Relaxed structures from a DFT study of an O vacancy near the interface of SiO2 on the polar faces of GaN

They can include metastable forms and reference structures, such as a clean host or a free molecule. Learned potentials proposed many of the starting structures, and made any amorphous part.

A periodic cell (Ga79H6N75O72Si33, charge +2), relaxed in r2SCAN:
265
Lattice="11.4786 0 0 -0.4415 11.4701 0 0.483 -0.349 25.1699" pbc="T T T"
N 2.239 8.851 0.429
N 8.409 7.231 0.453
N 4.5 11.114 0.603
N 10.223 1.143 0.749
N 9.325 4.183 0.657
N 6.197 4.893 0.728
N 3.169 5.736 0.7
N 0.063 6.48 0.692
N 5.355 8.021 0.677
N 7.672 10.373 0.72
N 1.814 0.464 0.817
N 0.945 3.464 0.814
N 10.649 9.566 0.77
N 7.125 1.935 0.864
N 4.051 2.73 0.962
Ga 7.963 5.445 1.238
Ga 10.202 7.732 1.232
Ga 4.006 9.342 1.228
Ga 6.685 0.128 1.346
Ga 11.065 4.742 1.342
Ga 1.824 7.057 1.256
Ga 7.147 8.549 1.294
Ga 0.971 10.093 1.311
Ga 3.639 0.899 1.353
Ga 0.476 1.697 1.441
Ga 8.91 2.425 1.378
Ga 2.7 3.999 1.426
Ga 4.942 6.205 1.364
Ga 9.388 10.872 1.45
Ga 5.821 3.2 1.517
N 8.018 5.498 3.229
N 1.85 7.046 3.233
N 10.205 7.779 3.217
N 7.15 8.544 3.241
N 4.042 9.316 3.213
N 6.706 0.116 3.305
N 3.625 0.891 3.321
N 8.912 2.427 3.331
N 11.098 4.722 3.298
N 4.943 6.255 3.301
N 0.969 10.071 3.266
N 0.515 1.674 3.363
N 5.829 3.191 3.426
N 2.716 3.976 3.359
N 9.365 10.845 3.361
Ga 1.855 0.385 3.945
Ga 9.328 4.231 3.94
Ga 3.169 5.773 3.938
Ga 0.074 6.522 3.887
Ga 8.465 7.26 3.919
Ga 5.371 8.049 3.908
Ga 2.3 8.811 3.922
Ga 10.69 9.54 3.931
Ga 4.498 11.08 3.945
Ga 10.236 1.167 4.003
Ga 7.153 1.897 3.988
Ga 4.044 2.681 3.991
Ga 0.947 3.467 3.978
Ga 6.276 4.997 3.97
Ga 7.586 10.318 3.954
N 1.862 0.385 5.902
N 10.254 1.156 5.946
N 7.155 1.905 5.93
N 4.06 2.686 5.939
N 0.963 3.451 5.918
N 9.336 4.225 5.897
N 6.277 4.994 5.919
N 3.195 5.766 5.883
N 0.09 6.52 5.86
N 8.473 7.267 5.887
N 5.394 8.045 5.882
N 2.317 8.817 5.883
N 10.705 9.557 5.888
N 7.603 10.319 5.909
N 4.518 11.083 5.91
Ga 3.629 0.888 6.54
Ga 8.915 2.435 6.548
Ga 2.733 3.989 6.524
Ga 11.11 4.732 6.511
Ga 1.866 7.029 6.506
Ga 10.239 7.783 6.528
Ga 0.988 10.076 6.541
Ga 9.376 10.825 6.54
Ga 6.725 0.125 6.567
Ga 0.554 1.661 6.562
Ga 5.843 3.206 6.554
Ga 8.027 5.493 6.584
Ga 4.956 6.263 6.56
Ga 7.156 8.539 6.552
Ga 4.081 9.306 6.564
N 1.888 7.029 8.446
N 6.748 0.13 8.531
N 3.647 0.889 8.501
N 0.583 1.652 8.541
N 8.92 2.42 8.488
N 5.854 3.209 8.511
N 2.735 4.004 8.459
N 11.113 4.72 8.458
N 4.975 6.255 8.528
N 10.241 7.795 8.498
N 7.174 8.542 8.521
N 4.101 9.305 8.549
N 1.008 10.084 8.514
N 9.401 10.824 8.496
N 8.024 5.48 8.559
Ga 0.127 6.505 9.037
Ga 10.248 1.156 9.088
Ga 4.053 2.719 9.057
Ga 0.988 3.488 9.096
Ga 2.306 8.782 9.142
Ga 10.734 9.574 9.148
Ga 4.541 11.116 9.142
Ga 1.921 0.369 9.182
Ga 7.165 1.93 9.17
Ga 9.364 4.186 9.153
Ga 6.253 4.971 9.249
Ga 3.199 5.765 9.167
Ga 8.476 7.261 9.167
Ga 5.435 8.01 9.19
Ga 7.644 10.322 9.166
N 4.014 2.75 10.943
N 0.146 6.51 10.946
N 10.284 1.153 11.031
N 7.154 1.923 11.138
N 0.964 3.482 11.073
N 9.363 4.133 11.088
N 3.2 5.774 11.09
N 2.334 8.793 11.097
N 7.708 10.332 11.109
N 8.49 7.251 11.182
N 5.459 8.031 11.209
N 10.796 9.544 11.155
N 4.547 11.125 11.156
N 1.957 0.392 11.288
N 6.222 4.953 11.283
Ga 0.567 1.678 11.423
Ga 10.306 7.732 11.453
Ga 4.095 9.311 11.466
Ga 5.738 3.106 11.74
Ga 11.113 4.77 11.65
Ga 9.483 10.847 11.738
Ga 6.803 0.127 11.753
Ga 3.771 1.048 11.76
Ga 8.935 2.366 11.81
Ga 2.74 4.005 11.767
Ga 8.05 5.406 11.79
Ga 1.861 6.988 11.824
Ga 7.227 8.59 11.862
Ga 1.072 10.028 11.941
Ga 4.883 6.262 11.957
O 4.886 1.983 13.211
H 2.704 3.887 13.286
O 11.02 5.376 13.35
H 1.687 6.963 13.331
O 6.855 -0.11 13.539
O 8.348 5.17 13.539
O 10.06 11.132 13.468
O 8.921 1.766 13.567
O 7.317 8.87 13.682
O 1.357 9.729 13.704
O 4.661 6.465 13.763
Si 9.751 5.297 14.321
Si 9.722 0.678 14.433
Si 6.907 10.192 14.49
Si 4.941 2.366 14.821
O 6.088 3.533 14.899
Si 2.215 9.473 15.037
Si 3.817 6.654 15.133
O 2.979 8.047 15.08
O 3.369 10.634 15.066
O 9.708 6.668 15.228
O 3.481 2.865 15.303
O 9.915 4.006 15.272
O 2.746 5.418 15.307
O 8.318 10.881 15.35
O 10.583 1.428 15.572
O 5.384 1.119 15.746
O 0.919 3.361 15.723
O 5.865 10.069 15.714
Si 2.432 3.947 15.915
O 7.431 5.706 16.021
Si 10.857 2.984 16.068
Si 4.587 11.037 16.05
Si 6.798 4.197 16.209
Si 8.554 6.871 16.335
O 8.124 8.468 16.39
O 1.347 9.645 16.395
O 4.775 6.732 16.477
O 7.836 3.125 16.841
Si 8.736 9.924 16.77
O 10.317 9.853 16.938
O 5.602 4.393 17.29
O 2.608 4.043 17.497
O 10.348 3.063 17.621
Si 0.308 9.631 17.61
O 4.216 10.819 17.595
Si 5.26 5.901 17.803
O 9.097 6.557 17.829
O 8.084 10.659 18.034
Si 8.797 3.066 18.157
O 0.36 8.214 18.399
O 6.595 6.388 18.632
O 0.574 10.847 18.667
Si 2.738 4.868 18.861
O 4.041 5.832 18.853
O 8.544 1.684 18.971
Si 8.136 5.969 19.002
Si 4.898 -0.205 19.135
O 8.413 4.359 19.082
O 1.443 5.814 19.081
Si 8.05 0.17 19.259
O 6.462 0.091 19.367
O 4.092 1.186 19.361
Si 0.955 7.267 19.584
O 2.929 3.703 19.945
O 3.978 10.009 20.056
Si 1.148 -0.055 20.186
O 1.718 1.443 20.291
Si 3.18 2.159 20.296
O 2.222 8.014 20.251
O 8.58 6.697 20.376
O 11.243 6.983 20.661
O 8.209 11.098 20.681
O 11.186 -0.036 20.929
Si 2.815 9.341 20.958
O 1.627 10.434 21.066
Si 9.787 7.356 21.222
O 9.674 8.981 21.223
Si 9.517 10.558 21.438
O 3.956 2.3 21.702
O 5.236 0.057 22.325
O 3.208 8.921 22.488
O 9.62 6.772 22.748
Si 4.779 1.514 22.815
O 9.533 10.831 23.163
O 5.747 8.984 23.424
O 9.686 2.272 23.525
O 4.89 4.502 23.478
O 11.012 4.603 23.5
O 2.285 5.047 23.537
O 1.049 7.658 23.499
O 1.048 1.13 23.636
O 6.002 2.243 23.599
O 8.309 4.475 23.61
O 6.934 6.616 23.619
O 8.391 8.673 23.679
O 7.591 -0.201 23.795
O 4.221 6.928 23.794
Si 2.236 8.687 23.784
Ga 5.4 10.699 23.796
O 3.619 1.061 23.94
Ga 0.719 5.898 23.897
Si 8.496 7.058 23.875
O 1.571 10.185 23.854
Ga 10.782 0.957 23.974
Si 9.731 3.804 24.004
Ga 6.557 4.016 23.956
Si 3.732 5.389 24.071
Si 5.679 7.568 24.079
Si 8.233 10.182 24.127
Si 2.251 0.266 24.229
H 11.156 9.26 24.918
H 7.54 1.567 25.009
H 1.456 3.099 24.959
H 4.621 2.407 25.118

A periodic cell (Ga79H6N75O72Si33, charge +2), relaxed in r2SCAN:
265
Lattice="11.4786 0 0 -0.4415 11.4701 0 0.483 -0.349 25.1699" pbc="T T T"
N 8.485 7.251 0.473
N 2.31 8.866 0.493
N 4.611 11.126 0.612
N 9.395 4.211 0.69
N 3.235 5.749 0.728
N 0.134 6.5 0.726
N 5.43 8.031 0.697
N 6.271 4.908 0.754
N 10.724 9.593 0.835
N 7.738 10.37 0.814
N 1.903 0.487 0.871
N 10.329 1.216 0.901
N 7.214 1.944 0.904
N 1.02 3.491 0.856
N 4.124 2.748 0.988
Ga 8.036 5.472 1.243
Ga 10.271 7.764 1.243
Ga 4.092 9.364 1.233
Ga 1.891 7.071 1.283
Ga 7.218 8.573 1.318
Ga 1.031 10.124 1.35
Ga 6.78 0.131 1.38
Ga 3.735 0.905 1.353
Ga 8.991 2.458 1.428
Ga 2.77 4.015 1.447
Ga 11.132 4.76 1.363
Ga 5.012 6.221 1.374
Ga 0.572 1.729 1.508
Ga 5.9 3.207 1.527
Ga 9.462 10.917 1.484
N 8.069 5.518 3.245
N 10.256 7.797 3.241
N 4.097 9.334 3.228
N 6.761 0.137 3.347
N 3.684 0.907 3.34
N 11.149 4.74 3.326
N 4.992 6.273 3.316
N 1.901 7.062 3.259
N 7.199 8.556 3.275
N 1.022 10.093 3.304
N 0.584 1.697 3.431
N 8.959 2.455 3.388
N 5.879 3.208 3.443
N 2.766 3.994 3.382
N 9.419 10.868 3.414
Ga 3.22 5.789 3.939
Ga 0.12 6.541 3.894
Ga 8.513 7.277 3.924
Ga 5.421 8.066 3.91
Ga 2.35 8.832 3.924
Ga 10.737 9.561 3.942
Ga 1.914 0.401 3.967
Ga 10.29 1.189 4.023
Ga 7.201 1.917 4.004
Ga 4.092 2.698 3.989
Ga 0.999 3.491 4.001
Ga 9.375 4.256 3.954
Ga 6.327 5.016 3.966
Ga 7.643 10.333 3.965
Ga 4.551 11.097 3.951
N 1.886 0.398 5.931
N 4.082 2.707 5.946
N 0.991 3.472 5.945
N 9.363 4.246 5.918
N 6.306 5.013 5.921
N 3.224 5.78 5.887
N 0.121 6.535 5.874
N 8.502 7.28 5.898
N 5.423 8.063 5.891
N 2.342 8.839 5.889
N 10.737 9.572 5.904
N 7.638 10.335 5.932
N 4.544 11.101 5.924
N 10.285 1.173 5.983
N 7.181 1.927 5.954
Ga 3.649 0.91 6.527
Ga 8.944 2.455 6.548
Ga 5.86 3.229 6.538
Ga 2.757 4.01 6.524
Ga 11.134 4.749 6.512
Ga 4.981 6.279 6.541
Ga 1.899 7.05 6.488
Ga 10.266 7.802 6.518
Ga 7.187 8.554 6.544
Ga 4.101 9.319 6.546
Ga 9.413 10.835 6.55
Ga 6.754 0.14 6.55
Ga 0.583 1.682 6.572
Ga 8.051 5.511 6.58
Ga 1.009 10.088 6.551
N 1.912 7.052 8.426
N 6.752 0.146 8.523
N 3.632 0.916 8.489
N 8.927 2.436 8.502
N 5.841 3.235 8.501
N 2.73 4.027 8.469
N 11.112 4.73 8.466
N 4.976 6.27 8.512
N 10.252 7.806 8.48
N 7.189 8.555 8.522
N 4.098 9.317 8.534
N 1 10.092 8.539
N 9.426 10.823 8.525
N 0.589 1.677 8.573
N 8.025 5.492 8.564
Ga 4.044 2.738 9.038
Ga 0.144 6.531 8.981
Ga 10.254 1.163 9.078
Ga 7.153 1.958 9.115
Ga 0.987 3.515 9.105
Ga 9.362 4.206 9.142
Ga 5.436 8.026 9.139
Ga 2.305 8.798 9.131
Ga 7.655 10.341 9.13
Ga 4.523 11.134 9.071
Ga 1.914 0.378 9.177
Ga 6.245 4.994 9.221
Ga 3.204 5.788 9.15
Ga 8.509 7.273 9.152
Ga 10.74 9.542 9.199
N 3.973 2.765 10.931
N 0.199 6.525 10.852
N 10.266 1.157 11.034
N 7.107 1.962 11.089
N 0.929 3.519 11.129
N 9.338 4.157 11.112
N 3.199 5.792 11.08
N 8.498 7.246 11.146
N 2.324 8.816 11.106
N 7.689 10.365 11.102
N 4.489 11.153 11.054
N 5.439 8.048 11.152
N 10.78 9.473 11.234
N 1.92 0.398 11.299
N 6.172 4.975 11.269
Ga 0.546 1.698 11.421
Ga 4.088 9.339 11.404
Ga 6.734 0.16 11.59
Ga 11.084 4.857 11.581
Ga 10.332 7.6 11.641
Ga 3.726 1.054 11.719
Ga 8.893 2.37 11.739
Ga 5.692 3.132 11.699
Ga 7.988 5.433 11.748
Ga 7.22 8.57 11.711
Ga 9.493 10.832 11.713
Ga 2.731 4.034 11.767
Ga 1.862 7.007 11.778
Ga 4.857 6.311 11.94
Ga 1.056 10.029 11.972
O 10.6 6.036 13.048
O 4.779 1.984 13.212
H 2.736 3.938 13.294
H 1.626 6.967 13.287
O 6.392 -0.166 13.37
O 8.696 1.695 13.471
O 8.127 5.301 13.548
O 10.03 11.179 13.463
O 7.189 8.862 13.559
O 4.536 6.681 13.729
O 1.421 9.839 13.758
Si 9.564 5.553 14.208
Si 6.743 10.239 14.16
Si 9.622 0.732 14.339
Si 4.863 2.355 14.805
O 5.968 3.565 14.847
O 10.083 4.164 14.857
Si 3.738 6.718 15.136
O 8.074 10.927 15.091
O 2.745 8.007 15.249
Si 2.02 9.454 15.192
O 2.803 5.384 15.3
O 9.568 6.808 15.251
O 3.445 2.812 15.415
O 10.434 1.562 15.454
O 3.266 10.518 15.47
O 0.919 3.373 15.6
O 5.354 1.086 15.729
O 5.962 10.09 15.701
Si 10.824 3.125 15.849
Si 2.408 3.951 15.938
O 7.347 5.775 16.008
Si 6.707 4.262 16.12
Si 4.551 11.068 16.213
O 4.778 6.831 16.425
Si 8.427 6.951 16.367
O 7.903 8.518 16.405
O 0.9 9.615 16.386
Si 7.526 10.045 16.462
O 7.819 3.204 16.623
O 5.557 4.457 17.246
O 10.293 3.332 17.373
O 2.423 4.117 17.522
Si 5.242 5.981 17.75
O 7.62 10.97 17.686
O 9.023 6.696 17.835
O 4.629 10.781 17.766
Si 8.769 3.203 17.95
Si 0.515 9.533 17.968
O 10.426 9.811 18.438
O 0.827 8.022 18.459
O 6.555 6.484 18.6
O 1.351 10.705 18.748
O 8.563 1.828 18.758
O 4.01 5.914 18.763
O 8.307 4.419 18.902
Si 2.821 4.826 18.908
Si 8.084 6.023 18.988
Si 8.05 0.351 19.097
Si 5.083 -0.266 19.358
O 4.151 1.038 19.454
O 1.589 5.67 19.482
O 6.576 0.255 19.672
O 3.309 3.627 19.833
Si 1.147 7.179 19.815
Si 9.94 10.158 19.991
O 8.598 11.028 20.037
Si 1.539 -0.074 20.224
O 4.236 9.857 20.164
O 1.835 1.508 20.334
Si 3.343 2.125 20.362
O 8.598 6.534 20.41
O 2.298 8.042 20.547
O 11.301 6.927 20.711
O 11.058 11.103 20.653
O 9.639 8.865 20.89
Si 9.811 7.288 21.189
Si 3.037 9.35 21.156
O 2.06 10.636 21.259
O 4.094 2.283 21.763
O 5.392 0.051 22.353
O 9.658 6.819 22.74
O 3.367 8.956 22.687
Si 4.904 1.48 22.885
O 5.826 8.96 23.412
O 4.945 4.443 23.529
O 11.061 4.652 23.522
O 1.154 7.661 23.535
O 9.829 2.258 23.592
O 8.384 4.424 23.611
O 2.358 5.046 23.557
O 1.168 1.216 23.731
O 6.113 2.222 23.667
O 7.019 6.589 23.655
O 8.406 8.694 23.715
O 7.813 -0.212 23.791
O 4.33 6.891 23.813
Ga 5.635 10.688 23.8
O 9.953 10.688 23.804
Ga 0.799 5.908 23.933
Si 8.563 7.111 23.897
Si 2.296 8.715 23.893
O 1.611 10.2 23.93
O 3.741 1.009 23.98
Si 9.816 3.794 24.031
Ga 6.64 4.016 23.986
Ga 10.898 0.924 24.09
Si 3.808 5.374 24.1
Si 5.771 7.562 24.096
Si 8.482 10.208 24.21
Si 2.332 0.283 24.278
H 7.652 1.567 25.047
H 1.518 3.082 25.002
H 11.163 9.373 24.988
H 4.688 2.436 25.144

A periodic cell (Ga79H6N75O72Si33), relaxed in r2SCAN:
265
Lattice="11.4786 0 0 -0.4415 11.4701 0 0.483 -0.349 25.1699" pbc="T T T"
N 8.49 7.244 0.481
N 2.317 8.871 0.498
N 4.616 11.127 0.611
N 9.398 4.212 0.697
N 3.238 5.755 0.733
N 0.137 6.504 0.727
N 5.434 8.031 0.704
N 6.272 4.91 0.757
N 10.727 9.593 0.838
N 7.743 10.369 0.821
N 1.906 0.49 0.871
N 10.333 1.217 0.901
N 7.216 1.948 0.904
N 1.022 3.496 0.857
N 4.123 2.752 0.983
Ga 4.097 9.368 1.24
Ga 8.036 5.471 1.254
Ga 1.894 7.078 1.289
Ga 10.272 7.765 1.252
Ga 7.223 8.571 1.322
Ga 6.784 0.132 1.38
Ga 3.739 0.907 1.351
Ga 8.995 2.458 1.431
Ga 11.134 4.766 1.369
Ga 5.014 6.224 1.382
Ga 1.035 10.127 1.351
Ga 0.577 1.732 1.508
Ga 5.899 3.21 1.529
Ga 2.772 4.02 1.45
Ga 9.466 10.919 1.488
N 8.067 5.525 3.25
N 10.255 7.804 3.245
N 4.096 9.342 3.23
N 6.76 0.144 3.343
N 3.684 0.915 3.336
N 11.149 4.749 3.328
N 4.991 6.281 3.32
N 1.901 7.071 3.263
N 7.198 8.562 3.276
N 1.022 10.1 3.303
N 0.585 1.706 3.429
N 8.958 2.463 3.387
N 5.876 3.217 3.442
N 2.767 4.004 3.381
N 9.42 10.875 3.414
Ga 0.12 6.55 3.907
Ga 8.512 7.286 3.935
Ga 5.42 8.075 3.921
Ga 2.35 8.842 3.935
Ga 1.914 0.408 3.973
Ga 10.29 1.197 4.029
Ga 7.199 1.925 4.007
Ga 4.09 2.705 3.997
Ga 0.999 3.5 4.006
Ga 9.374 4.264 3.963
Ga 6.323 5.023 3.977
Ga 3.219 5.798 3.952
Ga 10.739 9.569 3.953
Ga 7.642 10.341 3.97
Ga 4.55 11.106 3.959
N 1.882 0.408 5.928
N 7.173 1.94 5.946
N 4.075 2.72 5.946
N 0.988 3.485 5.941
N 9.359 4.262 5.918
N 6.299 5.027 5.925
N 3.221 5.795 5.895
N 0.119 6.55 5.878
N 8.497 7.296 5.898
N 5.418 8.076 5.891
N 2.339 8.854 5.892
N 10.736 9.585 5.906
N 7.633 10.347 5.926
N 4.538 11.114 5.921
N 10.28 1.187 5.978
Ga 3.643 0.922 6.543
Ga 2.751 4.023 6.54
Ga 11.132 4.762 6.523
Ga 1.897 7.068 6.507
Ga 10.259 7.817 6.534
Ga 6.748 0.153 6.559
Ga 0.582 1.694 6.58
Ga 8.935 2.469 6.552
Ga 5.854 3.241 6.551
Ga 8.044 5.529 6.594
Ga 4.978 6.297 6.564
Ga 7.18 8.57 6.561
Ga 4.098 9.333 6.566
Ga 1.006 10.102 6.575
Ga 9.407 10.847 6.559
N 1.909 7.08 8.436
N 6.744 0.162 8.51
N 3.619 0.934 8.49
N 8.91 2.457 8.489
N 5.831 3.252 8.5
N 2.718 4.046 8.475
N 11.111 4.749 8.465
N 4.971 6.296 8.524
N 10.239 7.824 8.482
N 7.177 8.575 8.521
N 4.095 9.335 8.534
N 9.417 10.839 8.513
N 0.587 1.694 8.557
N 8.013 5.519 8.562
N 0.997 10.11 8.554
Ga 0.137 6.555 8.994
Ga 10.247 1.184 9.07
Ga 7.137 1.966 9.133
Ga 4.035 2.754 9.056
Ga 0.976 3.522 9.129
Ga 9.351 4.229 9.138
Ga 4.518 11.154 9.092
Ga 1.904 0.4 9.212
Ga 6.234 5.01 9.241
Ga 3.196 5.808 9.166
Ga 8.491 7.302 9.185
Ga 5.432 8.055 9.186
Ga 2.312 8.824 9.172
Ga 10.727 9.561 9.219
Ga 7.644 10.36 9.154
N 3.958 2.788 10.938
N 0.196 6.556 10.855
N 10.247 1.188 10.989
N 4.479 11.19 11.038
N 7.085 1.973 11.083
N 0.912 3.524 11.141
N 9.328 4.195 11.082
N 3.191 5.811 11.085
N 2.336 8.848 11.14
N 7.683 10.387 11.091
N 8.475 7.281 11.159
N 5.439 8.082 11.184
N 10.757 9.493 11.226
N 1.904 0.42 11.316
N 6.16 4.989 11.268
Ga 0.504 1.699 11.483
Ga 4.106 9.392 11.486
Ga 11.073 4.881 11.579
Ga 6.739 0.169 11.672
Ga 3.725 1.073 11.745
Ga 8.882 2.41 11.717
Ga 5.681 3.14 11.729
Ga 7.977 5.464 11.747
Ga 10.313 7.618 11.666
Ga 9.466 10.866 11.724
Ga 2.718 4.053 11.778
Ga 1.859 7.032 11.797
Ga 7.217 8.627 11.83
Ga 4.853 6.335 11.957
Ga 1.02 10.041 11.998
O 10.572 6.057 13.021
O 4.763 1.99 13.206
H 2.72 3.961 13.301
H 1.62 6.94 13.3
O 5.869 11.121 13.331
O 10.509 -0.123 13.387
O 8.674 1.811 13.421
O 8.122 5.277 13.531
O 7.269 8.895 13.629
O 4.527 6.655 13.737
O 1.245 9.731 13.769
Si 9.56 5.529 14.196
Si 9.512 0.757 14.309
Si 6.699 10.219 14.363
Si 4.844 2.337 14.822
O 5.945 3.559 14.819
O 10.121 4.134 14.767
O 7.979 11.128 14.946
Si 3.728 6.744 15.147
O 2.779 8.062 15.218
Si 1.964 9.471 15.186
O 2.754 5.428 15.303
O 9.595 6.73 15.264
O 10.387 1.58 15.408
O 3.433 2.865 15.403
O 3.071 10.659 15.368
O 0.914 3.37 15.598
O 5.653 9.99 15.573
O 5.287 1.069 15.723
Si 10.81 3.104 15.808
Si 2.384 3.983 15.935
O 7.299 5.789 15.965
Si 6.69 4.274 16.081
Si 4.481 10.985 16.095
Si 8.403 6.967 16.326
O 7.945 8.507 16.337
O 4.747 6.815 16.444
O 0.906 9.538 16.44
Si 8.925 9.906 16.501
O 7.818 3.233 16.571
O 5.541 4.441 17.221
O 10.28 3.344 17.33
O 2.381 4.164 17.525
O 7.926 10.775 17.512
Si 5.249 5.963 17.745
O 4.342 10.731 17.673
O 9.013 6.61 17.789
Si 8.756 3.15 17.899
Si 0.558 9.439 18.013
O 0.963 7.931 18.466
O 8.546 1.734 18.618
O 6.561 6.412 18.624
O 10.507 9.615 18.632
Si 8.146 0.174 18.834
O 4.023 5.897 18.778
O 1.355 10.643 18.793
O 8.314 4.343 18.911
Si 2.846 4.801 18.921
Si 8.103 5.957 18.955
Si 4.656 11.11 19.211
O 6.642 0.03 19.369
O 4.271 0.996 19.513
O 1.644 5.61 19.621
O 3.376 3.564 19.775
Si 1.198 7.138 19.861
O 8.642 11.036 19.992
O 4.253 9.82 20.143
Si 9.948 10.131 20.095
Si 1.554 -0.111 20.247
O 1.886 1.468 20.305
Si 3.403 2.074 20.335
O 8.637 6.502 20.374
O 2.317 8.016 20.63
O 11.309 6.96 20.717
O 11.085 11.083 20.738
O 9.594 8.87 21.038
Si 9.805 7.277 21.188
Si 3.076 9.348 21.158
O 2.095 10.629 21.29
O 4.077 2.285 21.781
O 5.426 0.057 22.345
O 9.651 6.777 22.742
O 3.401 8.986 22.714
Si 4.911 1.475 22.874
O 5.859 8.958 23.423
O 4.95 4.451 23.536
O 11.076 4.639 23.539
O 1.174 7.66 23.54
O 9.834 2.255 23.605
O 8.389 4.417 23.623
O 2.363 5.047 23.568
O 1.178 1.22 23.738
O 6.109 2.224 23.675
O 7.024 6.582 23.667
O 8.429 8.681 23.739
O 7.825 -0.216 23.805
O 4.337 6.897 23.818
Ga 5.644 10.688 23.791
O 9.962 10.683 23.816
Ga 0.804 5.912 23.933
Si 8.573 7.096 23.899
Si 2.311 8.722 23.89
O 1.599 10.195 23.943
O 3.758 0.981 23.98
Si 9.821 3.791 24.04
Ga 6.642 4.013 23.988
Ga 10.906 0.919 24.087
Si 3.813 5.381 24.105
Si 5.781 7.561 24.103
Si 8.491 10.199 24.216
Si 2.339 0.278 24.275
H 7.654 1.57 25.048
H 1.519 3.089 25.003
H 11.167 9.372 24.992
H 4.691 2.438 25.139
